Relaxed structures: amorphous Hf59Nb20Si11Al10 oxide

A learned potential made each cell by melting and quenching, and DFT then relaxed it at 0 K.

A cell of the glass, with its volume free (Al3Hf19Nb7O68Si4), relaxed in r2SCAN+rVV10:
101
Lattice="11.0016 0 0 0 11.0016 0 0 0 11.0016" pbc="T T T"
Nb 0.154 2.849 0.229
O 6.159 4.511 0.215
O 4.242 2.419 0.424
Si 4.634 8.402 0.388
O 2.988 8.357 0.564
Nb 3.964 4.207 0.719
Hf 10.956 8.451 0.696
O 0.686 1.322 1.164
Hf 9.803 5.577 1.188
O 7.865 6.526 1.335
O 7.623 10.804 1.26
O 0.53 6.706 1.484
O 8.387 3.971 1.603
O 0.186 3.976 1.696
O 9.235 8.861 1.667
O 2.556 4.749 1.8
O 4.881 8.31 1.998
O 1.102 9.499 2.045
Hf 6.894 5.027 2.281
O 4.92 4.885 2.446
Al 0.574 0.146 2.465
Nb 3.026 8.848 2.513
O 3.472 10.661 2.47
Nb 8.379 10.182 2.86
O 9.927 0.117 3.022
Hf 1.239 5.505 3.038
O 10.186 5.599 3.333
O 3.465 2.761 3.569
O 2.155 7.296 3.571
O 7.085 8.923 3.792
O 6.439 3.276 3.936
O 7.613 5.92 3.905
O 1.378 0.33 3.99
O 7.435 0.636 3.966
Hf 3.323 0.902 4.055
O 8.945 2.919 4.176
O 3.903 8.89 4.326
Hf 4.55 4.142 4.375
O 9.5 8.597 4.454
Si 7.564 2.155 4.553
Al 8.007 7.524 4.569
O 1.335 4.6 4.881
Hf 9.177 4.738 4.86
O 3.87 5.86 5.18
O 4.798 0.312 5.336
Hf 5.721 9.428 5.291
Hf 2.93 7.549 5.55
O 1.216 8.986 5.677
O 9.24 6.619 5.793
O 2.476 1.315 5.9
Hf 0.816 0.094 6.008
O 6.892 7.642 5.971
O 10.522 1.524 6.124
O 4.823 3.177 6.143
Nb 10.459 8.191 6.065
O 7.564 2.159 6.223
O 7.657 4.813 6.317
Si 0.86 4.965 6.398
O 0.958 6.631 6.381
O 10.354 4.297 6.567
O 10.017 9.987 6.63
O 4.472 8.485 6.667
O 6.705 10.065 6.914
Hf 4.08 1.49 7.075
Hf 6.429 3.561 7.369
Hf 7.715 6.536 7.432
Hf 9.59 2.343 7.579
O 1.696 4.473 7.698
O 9.355 7.934 7.76
O 1.546 10.732 7.841
Hf 8.416 9.816 7.999
O 5.883 5.415 8.077
O 4.289 10.942 8.337
O 2.834 2.261 8.409
Hf 5.274 9.207 8.456
O 9.09 0.66 8.59
O 5.418 2.253 8.565
O 8.058 3.312 8.614
O 7.063 8.206 8.707
Si 1.676 3.26 8.789
O 0.159 2.602 8.881
O 3.406 8.55 8.993
O 6.746 10.889 9.283
Nb 2.263 10.001 9.388
O 7.663 5.908 9.652
Al 5.724 5.684 9.843
Hf 4.932 0.972 10.131
O 0.658 9.387 10.119
O 8.762 9.567 10.13
O 4.005 5.213 10.193
O 1.787 3.591 10.409
O 2.969 0.288 10.486
Nb 8.129 0.433 10.503
Hf 7.939 3.577 10.608
O 9.88 4.345 10.575
Hf 7.922 7.682 10.646
O 5.143 9.761 10.649
O 9.801 7.07 10.709
O 5.605 7.296 10.655
O 6.797 1.837 10.84
O 9.341 1.908 10.919

A cell of the glass, with its volume free (Al4Hf20Nb6O67Si3), relaxed in r2SCAN+rVV10:
100
Lattice="10.8134 0 0 0 10.8134 0 0 0 10.8134" pbc="T T T"
O 1.943 1.477 0.086
O 8.924 10.193 0.118
O 4.044 8.905 0.484
O 6.926 2.991 0.641
O 2.117 6.023 0.578
O 4.807 5.849 0.714
Hf 0.931 7.617 0.687
Hf 6.394 6.959 0.772
O 5.473 0.415 0.901
O 3.381 3.667 1.011
Hf 5.12 2.414 1.112
Si 3.393 5.275 1.206
O 0.459 3.187 1.25
O 10.118 6.479 1.431
Si 9.084 9.524 1.535
O 8.066 8.185 1.819
O 10.625 9.109 1.86
Hf 1.744 1.625 2.048
Hf 4.322 10.16 2.049
O 2.182 10.377 2.274
O 3.755 1.485 2.531
O 5.436 8.201 2.522
O 8.779 4.328 2.631
O 1.717 7.71 2.658
O 8.459 10.432 2.727
O 5.425 3.482 2.832
O 6.837 6.019 2.791
O 3.417 5.573 2.881
O 10.712 1.431 3.045
Hf 10.604 3.592 3.139
Hf 8.936 6.354 3.103
O 1.824 3.19 3.363
O 7.503 1.932 3.742
Hf 7.154 9.125 3.704
Nb 1.188 9.37 3.661
Hf 7.134 3.835 3.848
O 0.045 5.559 3.754
O 5.477 10.388 3.813
Nb 5.13 6.668 3.886
Hf 3.713 3.466 3.963
Hf 9.13 0.953 4.292
Hf 1.871 6.29 4.256
O 8.68 7.842 4.526
O 10.465 9.928 4.536
O 5.286 4.946 4.818
O 2.773 10.075 4.807
O 9.559 3.038 4.855
O 8.189 5.426 4.939
O 3.686 7.303 4.893
O 6.308 7.623 4.953
O 1.295 8.043 5.057
O 2.591 4.695 5.24
O 7.823 10.289 5.205
O 3.997 2.102 5.293
Hf 4.507 0.195 5.438
O 7.05 3.518 6.028
Al 7.789 6.882 6.017
O 9.765 0.687 6.236
O 1.09 2.269 6.222
Nb 9.133 4.18 6.405
O 0.158 4.842 6.449
Nb 9.229 9.494 6.473
Hf 2.7 8.58 6.601
O 4.656 9.32 6.571
O 10.364 8.09 6.817
Hf 1.961 3.84 7.023
Nb 5.695 4.49 7.005
O 6.159 6.335 7.049
O 7.692 8.409 7.028
O 5.456 1.048 7.211
O 1.939 6.8 7.19
O 8.865 5.964 7.263
O 1.681 10.139 7.318
O 3.969 4.077 7.385
Hf 0.52 0.897 7.499
Hf 0.12 6.418 7.84
O 8.953 3.3 7.952
Hf 5.828 8.197 8.008
O 9.508 10.166 8.222
O 2.013 2.201 8.507
O 3.78 8.182 8.607
O 6.362 4.126 8.681
O 1.105 4.591 8.765
O 6.414 9.92 8.899
Nb 5.841 0.805 8.952
O 3.743 10.637 9.336
O 7.62 1.478 9.364
O 10.415 1.5 9.363
Al 9.033 0.376 9.545
Al 3.074 1.397 9.609
O 10.543 6.912 9.802
O 6.266 7.578 9.785
O 4.632 2.152 9.863
Hf 7.833 3.623 9.876
Si 3.306 9.112 9.867
Hf 0.658 3.091 10.067
O 1.732 8.893 10.183
O 9.748 4.183 10.278
Al 9.503 5.847 10.75
O 7.772 5.655 10.802

A cell of the glass, with its volume free (Al3Hf19Nb7O68Si4), relaxed in r2SCAN+rVV10:
101
Lattice="10.7955 0 0 0 10.7955 0 0 0 10.7955" pbc="T T T"
O 7.558 2.441 0.018
O 0.178 3.897 0.081
O 1.643 6.383 0.199
O 5.913 8.723 0.445
O 5.276 3.198 0.67
O 8.49 10.329 0.759
Hf 4.444 10.121 0.924
O 10.384 1.282 0.969
O 2.447 9.248 0.983
Hf 0.48 7.845 1.213
O 9.122 7.816 1.313
O 1.929 2.703 1.4
O 3.259 4.799 1.513
Hf 1.212 4.74 1.627
Nb 7.455 8.919 1.652
Nb 7.214 2.807 1.787
O 6.6 4.795 1.849
Nb 8.497 5.819 1.85
O 10.366 5.935 1.793
O 8.797 3.874 2.039
O 3.46 0.66 2.188
Hf 3.882 2.865 2.151
O 6.976 7.149 2.27
Hf 9.648 0.237 2.485
O 0.267 9.504 2.47
O 5.831 9.981 2.451
O 1.597 6.873 2.652
O 8.054 1.458 2.948
O 5.697 2.068 3.03
O 4.3 7.011 3.119
O 8.187 9.723 3.244
Hf 1.983 10.477 3.176
O 0.369 1.083 3.566
O 0.977 4.35 3.609
Hf 5.857 5.953 3.582
Si 2.802 7.281 3.619
O 4.837 4.297 3.792
O 8.138 5.739 3.892
O 2.761 8.85 3.884
Hf 6.477 0.267 4.016
O 2.964 2.641 3.983
O 9.454 3.609 4.838
Si 1.146 5.236 4.944
O 2.424 6.299 4.947
Hf 1.275 2.164 5.033
O 2.21 0.312 5.133
Si 9.031 5.163 5.108
O 4.917 0.866 5.231
Hf 4.576 2.879 5.242
O 6.318 9.394 5.231
O 10.477 6.004 5.308
O 5.88 6.544 5.544
O 7.912 0.709 5.599
O 8.613 8.125 5.842
O 6.518 3.244 5.963
O 1.306 4.038 6.021
Hf 8.409 2.576 6.145
Al 5.421 8.184 6.244
O 1.174 8.264 6.211
O 3.853 9.078 6.36
O 10.61 1.62 6.463
O 8.161 5.102 6.466
O 2.928 2.193 6.56
Nb 3.535 0.204 6.722
O 4.294 4.337 6.698
Hf 7.821 9.755 6.676
Hf 10.184 7.694 6.88
Hf 6.149 5.09 7.076
Nb 2.591 7.523 7.204
O 1.95 5.837 7.557
O 4.535 7.06 7.652
O 6.341 8.813 7.658
O 9.626 9.446 7.744
Hf 2.569 3.945 7.782
O 4.897 0.897 7.884
Si 10.469 2.012 8.035
O 9.026 2.781 8.006
O 2.24 10.586 7.995
O 9.807 6.608 8.445
O 7.671 0.247 8.592
O 0.98 2.819 8.604
O 6.145 3.623 8.746
O 6.767 6.179 8.711
O 1.944 8.09 8.798
O 10.403 0.902 9.227
Hf 6.272 1.558 9.248
Al 8.383 6.668 9.355
Hf 5.64 7.98 9.357
O 3.27 4.335 9.556
Hf 9.178 10.038 9.636
O 7.897 8.325 9.736
O 4.002 9.272 9.749
Nb 2.071 9.774 9.828
O 2.213 0.782 10.372
Hf 6.133 4.734 10.442
O 0.209 9.202 10.37
O 4.847 6.31 10.466
O 5.392 0.668 10.706
Nb 0.793 2.166 10.718
Al 3.22 5.643 10.72
O 8.046 5.593 10.736

A cell of the glass, with its volume free (Al3Hf20Nb7O68Si3), relaxed in r2SCAN+rVV10:
101
Lattice="10.8243 0 0 0 10.8243 0 0 0 10.8243" pbc="T T T"
Nb 7.141 4.901 0.172
O 0.375 10.673 0.205
O 6.484 6.993 0.318
Hf 6.607 0.018 0.678
O 9.97 2.364 0.657
O 8.521 9.746 0.775
O 4.32 2.745 0.863
Hf 1.084 3.069 1.111
O 2.103 8.91 1.408
O 2.436 6.493 1.544
O 8.344 4.669 1.573
O 5.009 0.592 1.788
O 1.938 1.399 1.955
O 0.366 4.802 2.028
O 7.459 1.197 2.14
Al 9.115 1.692 2.12
O 5.946 5.303 2.146
Hf 0.945 10.45 2.079
O 6.56 9.436 2.234
O 2.577 3.697 2.282
Hf 6.261 7.369 2.304
O 8.312 7.277 2.482
O 4.388 7.97 2.542
Nb 8.955 9.113 2.548
O 9.945 0.262 2.635
Nb 3.833 2.081 2.596
O 10.69 8.654 2.707
Al 2.072 5.283 2.78
Hf 9.45 5.147 3.096
Nb 2.655 8.051 3.086
O 5.392 2.932 3.266
O 9.594 2.918 3.286
Hf 6.133 0.213 3.634
O 3.748 5.299 3.804
O 2.068 9.843 3.776
Nb 5.447 4.789 3.929
O 1.558 6.591 3.902
O 4.152 0.579 4.003
O 8.135 9.786 4.122
O 3.016 2.735 4.539
O 7.778 4.51 4.512
O 9.493 6.567 4.549
O 6.173 6.655 4.487
Si 10.42 2.893 4.696
O 0.074 4.445 4.684
O 0.571 1.669 4.957
O 3.535 8.271 4.955
O 5.708 9.704 5.145
O 7.104 1.169 5.241
Hf 3.233 10.261 5.45
Hf 0.451 6.382 5.64
O 5.364 3.585 5.717
O 0.652 8.343 5.814
Hf 7.994 6.264 5.871
O 9.451 2.704 6.03
Hf 7.38 3.129 6.067
Hf 7.689 10.083 6.052
Nb 3.564 2.83 6.236
Hf 5.153 7.908 6.187
O 7.274 8.082 6.422
O 9.696 10.402 6.431
O 3.993 1.119 6.613
O 4.497 6.046 6.663
Si 0.204 9.489 6.81
O 1.416 10.636 6.757
O 1.662 5.501 6.879
Hf 0.195 1.568 7.018
O 7.34 4.859 7.081
O 9.695 6.438 7.093
O 1.777 2.745 7.17
O 4.026 9.325 7.189
O 6.648 10.541 7.737
O 7.631 2.198 7.957
O 3.746 3.845 8.124
O 10.708 8.871 8.277
O 10.514 3.447 8.492
Hf 1.509 4.466 8.52
Nb 4.591 5.732 8.527
O 5.591 7.398 8.497
Si 6.916 0.946 8.7
O 10.17 0.855 8.737
Hf 9.726 6.945 9.068
Hf 4.031 10.036 9.067
O 8.281 8.413 9.276
O 3.008 6.082 9.376
O 3.081 0.877 9.459
O 5.612 1.251 9.606
Hf 9.193 2.48 9.577
O 0.548 5.885 9.634
O 2.808 8.729 9.7
Hf 3.988 2.58 9.821
O 8.366 5.644 9.808
Al 6.642 8.072 9.757
O 8.001 0.575 9.903
O 5.45 4.631 9.852
Hf 9.824 9.923 9.924
O 5.693 9.503 10.216
O 2.044 3.369 10.25
O 7.507 3.153 10.475
O 10.621 8.056 10.613
Hf 1.744 7.413 10.701

A cell of the glass, with its volume free (Al4Hf19Nb6O67Si4), relaxed in r2SCAN+rVV10:
100
Lattice="10.8694 0 0 0 10.8694 0 0 0 10.8694" pbc="T T T"
Hf 6.559 0.717 0.058
O 5.26 7.679 0.126
O 8.549 0.892 0.442
Hf 9.522 2.61 0.372
O 9.191 4.682 0.4
O 1.873 6.805 0.351
O 2.479 9.915 0.444
O 2.416 1.873 0.46
O 5.521 4.689 0.639
Hf 4.085 3.189 0.654
O 7.355 9.737 0.731
O 5 10.523 0.951
Hf 7.395 5.272 1.238
O 0.343 0.481 1.36
O 5.912 2.125 1.498
Nb 6.023 8.567 1.503
O 10.281 8.259 1.598
Si 3.553 10.038 1.603
Hf 9.479 10.258 1.558
O 7.447 7.269 1.675
O 0.021 3.064 1.795
O 8.168 3.247 2.058
Nb 1.791 6.77 2.182
O 4.123 8.646 2.214
Hf 1.671 1.864 2.337
O 3.284 3.087 2.475
Si 6.722 2.834 2.735
O 3.289 5.824 2.712
O 0.224 5.862 2.746
O 2.862 0.065 2.851
O 8.992 0.719 2.989
O 6.158 4.339 3.008
O 8.613 5.634 3.012
Nb 9.41 7.421 3.022
O 1.742 8.291 3.21
O 8.587 9.176 3.188
Hf 9.884 4.076 3.31
O 6.158 9.55 3.519
O 5.724 6.942 3.723
O 6.626 1.821 3.983
O 0.818 2.642 4.109
Hf 4.622 5.228 4.084
Hf 7.686 10.805 4.204
Si 5.606 8.356 4.481
Hf 2.36 9.709 4.545
O 8.753 3.238 4.681
O 9.988 7.718 4.754
O 0.518 10.176 4.826
O 4.084 8.557 4.987
O 2.71 4.684 5.087
O 10.586 4.904 5.208
O 5.049 3.544 5.255
Nb 1.196 3.731 5.529
Al 10.144 9.275 5.597
Al 6.056 2.162 5.723
O 3.044 0.234 5.813
O 6.4 0.424 5.884
O 8.587 10.092 5.853
O 6.313 8.398 5.973
O 4.555 5.948 6.088
Hf 8.929 4.178 6.432
O 7.915 5.862 6.423
O 2.43 8.294 6.746
O 2.363 2.741 6.765
O 7.293 2.839 6.947
Hf 3.95 4.098 6.909
Hf 4.447 7.764 6.948
O 10.768 3.255 7.093
O 4.871 2.054 7.278
O 10.612 9.199 7.3
Hf 6.887 10.012 7.305
Hf 3.541 0.469 7.607
O 4.867 9.751 7.744
O 2.377 4.876 8.041
Hf 7.736 6.557 8.269
O 5.795 7.026 8.289
Si 2.133 8.338 8.335
O 8.174 8.647 8.258
O 5.364 4.346 8.472
O 8.931 4.763 8.454
Hf 1.206 3.158 8.579
Nb 6.376 2.693 8.693
O 2.161 9.906 8.741
O 6.845 0.543 8.837
O 2.299 1.472 8.876
O 3.311 7.257 8.884
O 0.86 7.498 8.902
Nb 10.06 8.661 8.942
O 9.395 6.997 9.622
Al 2.036 5.884 9.653
O 10.828 2.059 9.837
O 0.612 4.773 9.773
Al 9.855 5.33 9.815
Hf 5.044 5.972 9.939
O 5.032 1.992 9.992
O 7.596 2.811 10.055
O 7.091 5.87 10.121
O 10.388 9.994 10.178
Hf 1.339 0.335 10.333
O 3.335 4.759 10.388

A cell of the glass, with its volume free (Al3Hf20Nb7O70Si4), relaxed in r2SCAN+rVV10:
104
Lattice="11.0637 0 0 0 11.0637 0 0 0 11.0637" pbc="T T T"
Hf 2.941 2.82 0.053
O 4.741 1.955 0.477
O 9.747 1.334 0.553
Hf 5.554 0.138 0.679
Al 8.226 5.803 0.658
O 6.935 9.589 0.822
O 1.285 11.004 0.786
O 2.766 4.663 0.864
Hf 4.535 5.977 0.974
O 6.573 6.326 1.016
Hf 6.498 2.989 1.402
O 8.209 4.164 1.378
Si 0.778 9.54 1.395
O 8.81 7.232 1.479
Hf 0.321 1.743 1.595
O 4.804 7.922 1.55
O 2.439 2.084 1.891
O 0.075 3.745 2.023
O 4.069 10.727 1.967
Hf 6.82 8.043 2.071
O 10.47 9.598 2.242
O 6.472 0.997 2.273
O 0.297 6.539 2.317
Nb 1.56 5.22 2.378
O 1.942 9.017 2.373
O 5.357 4.435 2.466
O 3.113 6.477 2.528
Hf 9.976 7.86 3.043
Hf 9.3 3.768 3.141
Nb 2.888 0.613 3.214
O 9.668 1.746 3.175
Hf 3.656 8.441 3.16
O 0.968 0.619 3.302
O 7.229 3.022 3.423
O 5.684 8.921 3.636
O 8.033 7.902 3.69
O 1.941 4.568 4.003
Hf 7.448 1.037 4.129
O 7.986 5.262 4.141
Nb 6.098 4.639 4.282
O 3.527 1.846 4.405
O 10.383 4.597 4.496
O 3.173 10.206 4.512
O 8.129 10.339 4.48
Hf 10.705 0.996 4.906
O 5.763 6.426 4.896
O 10.382 7.336 4.903
O 4.335 4.387 5.1
O 3.321 7.719 5.11
O 0.814 2.465 5.246
Hf 7.019 8.804 5.193
O 0.121 10.122 5.381
O 8.867 1.86 5.507
Hf 2.53 3.345 5.479
Hf 9.355 5.848 5.61
O 6.455 1.075 5.886
O 6.567 3.647 5.919
Hf 4.132 6.169 6.184
O 7.873 7.284 6.331
O 5.365 9.414 6.314
Hf 3.362 9.377 6.381
O 9.054 4.085 6.83
O 2.529 5.012 6.787
Nb 7.766 2.636 6.897
Si 0.173 10.236 6.986
O 10.94 0.804 7.069
O 7.679 9.627 7.162
O 4.037 0.085 7.395
O 2.414 2.235 7.352
O 3.758 7.688 7.644
O 1.668 9.909 7.617
Hf 6.148 10.943 7.565
O 9.765 6.42 7.682
O 5.16 5.374 7.796
O 10.283 9.195 7.79
Nb 8.732 8.104 7.863
O 7.655 1.169 8.17
Si 3.561 1.425 8.167
O 5.007 2.178 8.356
Al 2.101 4.979 8.511
O 7.258 3.759 8.629
O 0.555 4.15 8.558
Hf 0.631 2.016 8.705
Hf 9.651 4.624 8.72
O 9.711 2.54 9.017
Nb 5.435 4.047 9.012
O 1.996 6.571 9.159
O 3.303 3.911 9.346
Si 3.322 7.496 9.257
O 7.66 7.905 9.369
O 11.053 0.31 9.474
O 2.744 1.037 9.543
O 5.912 10.445 9.633
O 3.166 9.013 9.785
Hf 1.521 10.149 9.896
O 8.689 10.325 9.879
Nb 8.823 1.081 10.062
O 4.362 6.658 10.179
Al 7.253 9.402 10.167
O 9.027 5.506 10.26
O 1.005 2.497 10.745
O 7.205 1.609 10.939
O 5.595 4.287 10.892
O 0.649 8.784 11.022
